Relaxed structures from a DFT study of PdO (P42/mmc)

They can include metastable forms and reference structures, such as a clean host or a free molecule. Learned potentials proposed many of the starting structures, and made any amorphous part.

A crystal (PdO), relaxed in rev-vdW-DF2:
{"group": "P4_2/mmc", "cell": {"a": 3.062, "c": 5.395}, "sites": [["O", "2e", 0, 0, 0.25], ["Pd", "2c", 0, 0.5, 0]]}
